Relaxed structures: AuGa2 on GaSb(110)

The contact is strained to fit the semiconductor's face, in one or more orientations, and the learned potential PET-MAD chose the terminations. DFT then relaxed each cell, with the semiconductor's middle held.

A periodic cell with two interfaces (14 Au, 52 Ga and 24 Sb atoms), relaxed in r2SCAN:
90
Lattice="4.3361 6.1322 0 -4.3361 6.1322 0 2.1719 -3.0341 41.134" pbc="T T T"
Ga 0 0 1.084
Ga 0 6.132 1.084
Sb -2.168 7.665 1.084
Sb 2.168 7.665 1.084
Ga 2.168 3.066 3.252
Sb 0 4.599 3.252
Ga 2.168 9.198 3.252
Sb 0 10.731 3.252
Ga 0 6.132 5.42
Ga 4.336 6.132 5.42
Sb -2.168 7.665 5.42
Sb 2.168 7.665 5.42
Ga 2.165 3.058 7.597
Sb -0.003 4.599 7.58
Ga 2.165 9.19 7.597
Sb -0.002 10.731 7.581
Ga -0.005 0.036 9.711
Ga -0.005 6.167 9.711
Sb -2.172 7.693 9.794
Sb 2.163 7.693 9.795
Sb -0.005 4.665 11.922
Sb 4.331 4.665 11.921
Ga 2.163 3.021 12.052
Ga 2.163 9.153 12.052
Ga -0.005 0.024 14.162
Au 2.163 1.506 14.172
Ga -0.004 6.157 14.162
Au 2.163 7.638 14.172
Ga -0.005 2.864 14.313
Ga -0.005 8.996 14.313
Ga -2.171 6.011 16.227
Ga 2.165 6.011 16.227
Au -0.004 4.55 16.288
Au 4.333 4.55 16.288
Ga -2.172 3.096 16.418
Ga 2.164 3.096 16.418
Au 2.167 1.407 18.447
Ga -0.001 2.945 18.434
Au 2.167 7.539 18.447
Ga -0.001 9.077 18.434
Ga -0.001 6.071 18.45
Ga 4.335 6.071 18.45
Ga 2.17 3.012 20.572
Au 0.002 4.494 20.573
Au 4.339 4.494 20.573
Ga -2.166 5.961 20.575
Ga 2.171 5.961 20.575
Ga 2.17 9.144 20.572
Au 2.172 1.415 22.7
Ga 0.004 2.951 22.715
Ga 4.34 2.951 22.715
Ga 0.004 6.079 22.691
Ga 4.34 6.079 22.691
Au 2.173 7.547 22.7
Ga -2.164 3.116 24.722
Ga 2.172 3.116 24.722
Ga 2.172 -0.103 24.92
Au 0.004 4.568 24.854
Au 4.34 4.568 24.854
Ga 2.173 6.029 24.92
Ga 0.007 2.888 26.832
Ga 4.343 2.888 26.832
Ga 0.006 0.05 26.974
Au 2.175 1.53 26.97
Ga 0.006 6.182 26.973
Au 2.175 7.663 26.97
Ga 2.179 3.053 29.085
Ga 2.179 9.186 29.085
Sb 0.011 4.696 29.217
Sb 4.347 4.696 29.217
Sb 2.177 1.593 31.341
Sb 2.177 7.726 31.341
Ga 0.008 0.068 31.426
Ga 0.008 6.2 31.426
Ga -2.161 3.09 33.538
Ga 2.175 3.09 33.538
Sb 0.007 4.63 33.555
Sb 4.343 4.63 33.555
Ga 0.004 0.032 35.714
Sb 2.172 1.565 35.714
Ga 0.004 6.164 35.714
Sb 2.172 7.697 35.714
Ga -2.164 3.098 37.882
Ga 2.172 3.098 37.882
Sb 0.004 4.631 37.882
Sb 4.34 4.631 37.882
Ga 0.004 0.032 40.05
Sb 2.172 1.565 40.05
Ga 0.004 6.164 40.05
Sb 2.172 7.697 40.05

A periodic cell with two interfaces (21 Au, 78 Ga and 36 Sb atoms), relaxed in r2SCAN:
135
Lattice="4.3361 6.1322 0 -8.6722 6.1322 0 2.1721 -3.0799 41.3402" pbc="T T T"
Ga 0 0 1.084
Sb -2.168 1.533 1.084
Ga -4.336 6.132 1.084
Ga 0 6.132 1.084
Sb -6.504 7.665 1.084
Sb -2.168 7.665 1.084
Ga -2.168 3.066 3.252
Ga 2.168 3.066 3.252
Sb -4.336 4.599 3.252
Sb 0 4.599 3.252
Ga -2.168 9.198 3.252
Sb -4.336 10.731 3.252
Ga 0 0 5.42
Sb -2.168 1.533 5.42
Ga -4.336 6.132 5.42
Ga 0 6.132 5.42
Sb -6.504 7.665 5.42
Sb -2.168 7.665 5.42
Ga -2.145 3.041 7.62
Ga 2.169 3.065 7.58
Sb -4.315 4.574 7.568
Sb 0.007 4.599 7.566
Ga -2.178 9.218 7.582
Sb -4.349 10.742 7.611
Ga -4.316 6.15 9.68
Ga -0.001 6.212 9.655
Sb -6.503 7.606 9.702
Ga -0.018 -0.03 9.824
Sb -2.151 1.557 9.839
Sb -2.165 7.697 9.754
Sb 0.048 4.618 11.747
Ga 2.122 2.897 11.916
Sb -4.294 4.662 11.902
Sb 4.325 4.564 12.033
Ga -2.132 3.031 12.098
Ga -2.166 9.083 12.056
Ga -4.69 6.436 14.021
Ga -1.827 7.295 14.03
Au 1.859 1.807 14.21
Au 0.303 5.765 14.201
Ga -3.241 2.131 14.303
Ga -0.415 3.083 14.321
Ga 2.506 4.377 14.365
Ga -7.444 5.421 14.395
Au -5.396 3.716 14.487
Au -3.259 6.819 16.223
Ga 1.794 6.33 16.33
Ga 0.402 1.221 16.37
Ga 3.283 2.266 16.409
Ga -1.103 5.282 16.355
Au -1.803 2.708 16.511
Ga -3.872 4.273 16.456
Au 3.994 4.837 16.468
Ga -2.625 9.371 16.454
Ga -0.272 3.261 18.535
Ga 2.475 4.29 18.515
Au 0.346 5.838 18.516
Ga -4.666 6.333 18.47
Ga -1.828 7.316 18.465
Ga 1.154 -0.828 18.574
Au 1.853 1.707 18.565
Ga -3.319 2.24 18.585
Au -5.426 3.764 18.557
Ga 0.341 1.201 20.666
Ga 3.348 2.25 20.667
Au -1.758 2.739 20.668
Ga -3.918 4.283 20.668
Au 3.926 4.815 20.667
Ga -1.119 5.302 20.668
Ga 1.814 6.346 20.668
Au -3.237 6.825 20.667
Ga -2.589 9.384 20.667
Ga 1.156 -0.826 22.76
Au 1.853 1.709 22.768
Ga -3.318 2.243 22.75
Ga -0.271 3.263 22.8
Au -5.426 3.765 22.778
Ga 2.476 4.291 22.821
Au 0.348 5.841 22.82
Ga -4.666 6.333 22.863
Ga -1.827 7.316 22.87
Au -1.799 2.707 24.824
Ga 3.288 2.266 24.924
Ga -3.868 4.271 24.88
Au 3.999 4.835 24.868
Ga -2.62 9.369 24.882
Ga 0.407 1.22 24.965
Ga -1.098 5.282 24.981
Ga 1.799 6.328 25.007
Au -3.256 6.817 25.111
Ga 1.236 -0.713 26.94
Au -5.39 3.711 26.85
Ga -3.235 2.128 27.032
Ga -0.407 3.081 27.013
Ga 2.511 4.375 26.971
Au 1.868 1.804 27.125
Au 0.307 5.762 27.138
Ga -4.682 6.433 27.316
Ga -1.824 7.29 27.307
Ga -2.124 3.019 29.237
Sb 4.33 4.565 29.304
Ga -2.162 9.079 29.28
Ga 2.132 2.892 29.421
Sb -4.286 4.655 29.435
Sb 0.056 4.61 29.59
Ga -0.011 -0.036 31.517
Sb -2.145 1.549 31.499
Sb 2.177 1.466 31.636
Sb -2.158 7.689 31.582
Ga -4.309 6.141 31.659
Ga 0.005 6.203 31.684
Ga -2.138 3.029 33.721
Sb 4.33 4.599 33.728
Ga 2.175 3.054 33.76
Sb -4.309 4.563 33.77
Sb 0.014 4.587 33.773
Ga -2.172 9.206 33.757
Ga 0.004 -0.014 35.92
Sb -2.164 1.519 35.92
Sb 2.172 1.519 35.92
Ga -4.332 6.118 35.92
Ga 0.004 6.118 35.92
Sb -2.164 7.651 35.92
Ga -2.164 3.052 38.088
Ga 2.172 3.052 38.088
Sb -4.332 4.585 38.088
Sb 0.004 4.585 38.088
Sb 4.34 4.585 38.088
Ga -2.164 9.184 38.088
Ga 0.004 -0.014 40.256
Sb -2.164 1.519 40.256
Sb 2.172 1.519 40.256
Ga -4.332 6.118 40.256
Ga 0.004 6.118 40.256
Sb -2.164 7.651 40.256

A periodic cell with two interfaces (16 Au, 72 Ga and 36 Sb atoms), relaxed in r2SCAN:
124
Lattice="0 6.1322 0 -13.0083 0 0 3.1552 -3.08 39.5611" pbc="T T T"
Ga -8.672 0 1.084
Ga -4.336 0 1.084
Ga 0 0 1.084
Sb -10.84 1.533 1.084
Sb -6.504 1.533 1.084
Sb -2.168 1.533 1.084
Ga -10.84 3.066 3.252
Ga -6.504 3.066 3.252
Ga -2.168 3.066 3.252
Sb -8.672 4.599 3.252
Sb -4.336 4.599 3.252
Sb 0 4.599 3.252
Ga -8.672 0 5.42
Ga -4.336 0 5.42
Ga 0 0 5.42
Sb -10.84 1.533 5.42
Sb -6.504 1.533 5.42
Sb -2.168 1.533 5.42
Ga -10.844 3.071 7.594
Ga -6.496 3.07 7.596
Ga -2.167 3.054 7.592
Sb -8.669 4.607 7.577
Sb -4.335 4.594 7.596
Sb 0.003 4.593 7.595
Ga -8.668 0.096 9.68
Sb -2.163 1.448 9.72
Ga -4.362 -0.032 9.789
Ga 0.035 -0.027 9.782
Sb -10.855 1.577 9.793
Sb -6.48 1.574 9.797
Ga -2.146 2.985 11.843
Sb -8.658 4.663 11.773
Sb -4.316 4.518 11.944
Sb 0.006 4.529 11.941
Ga -10.764 3.038 12.028
Ga -6.56 3.032 12.041
Ga -2.18 1.807 14.018
Ga -8.703 -0.296 14.147
Ga -3.541 -0.411 14.197
Ga -0.792 -0.426 14.204
Ga -10.087 1.942 14.161
Ga -7.275 1.938 14.167
Au -5.438 0.702 15.519
Au 1.091 0.716 15.525
Au -8.68 3.734 15.57
Au -2.171 3.845 15.563
Ga -10.305 -0.842 16.838
Ga -7.062 -0.835 16.829
Ga -3.753 2.208 16.813
Ga -0.619 2.187 16.801
Ga -3.864 -0.835 16.927
Ga -0.481 -0.828 16.945
Ga -10.275 2.176 16.929
Ga -7.061 2.177 16.93
Au -2.192 0.667 18.342
Au -5.429 3.723 18.307
Au 1.073 3.682 18.309
Au -8.676 0.617 18.369
Ga -10.323 -0.896 19.78
Ga -7.068 -0.918 19.779
Ga -3.823 -0.875 19.781
Ga -0.572 -0.918 19.778
Ga -10.322 2.157 19.781
Ga -7.049 2.205 19.79
Ga -3.821 2.177 19.779
Ga -0.594 2.201 19.766
Au 1.035 0.618 21.188
Au -5.454 0.672 21.217
Au -2.214 3.721 21.248
Au -8.713 3.685 21.253
Ga -7.174 -0.817 22.615
Ga -3.795 -0.845 22.63
Ga -10.388 2.188 22.631
Ga -0.593 2.168 22.625
Ga -10.36 -0.847 22.727
Ga -0.594 -0.829 22.722
Ga -3.902 2.216 22.746
Ga -7.036 2.183 22.758
Au -8.755 0.721 24.036
Au -2.226 0.696 24.036
Au 1.013 3.735 23.988
Au -5.49 3.846 23.999
Ga -6.886 -0.444 25.358
Ga -4.135 -0.394 25.361
Ga 0.997 -0.296 25.413
Ga -10.602 1.93 25.397
Ga -0.403 1.951 25.39
Ga -5.542 1.803 25.541
Ga -9.925 3.029 27.531
Ga -1.123 3.026 27.52
Sb -7.686 -1.612 27.624
Sb -3.367 -1.62 27.609
Ga -5.536 2.976 27.717
Sb 0.977 -1.477 27.785
Ga -7.717 -0.033 29.78
Ga -3.32 -0.046 29.77
Sb -5.517 1.439 29.84
Sb -9.837 1.568 29.769
Sb -1.204 1.563 29.761
Ga 0.986 0.086 29.879
Sb -7.687 -1.55 31.965
Sb -3.348 -1.55 31.965
Sb 0.984 -1.537 31.983
Ga -5.517 3.042 31.97
Ga -9.849 3.061 31.968
Ga -1.189 3.056 31.964
Ga -7.685 -0.014 34.141
Ga -3.349 -0.014 34.141
Ga 0.987 -0.014 34.141
Sb -9.853 1.519 34.141
Sb -5.517 1.519 34.141
Sb -1.181 1.519 34.141
Sb -7.685 -1.547 36.309
Sb -3.349 -1.547 36.309
Sb 0.987 -1.547 36.309
Ga -9.853 3.052 36.309
Ga -5.517 3.052 36.309
Ga -1.181 3.052 36.309
Ga -7.685 -0.014 38.477
Ga -3.349 -0.014 38.477
Ga 0.987 -0.014 38.477
Sb -9.853 1.519 38.477
Sb -5.517 1.519 38.477
Sb -1.181 1.519 38.477
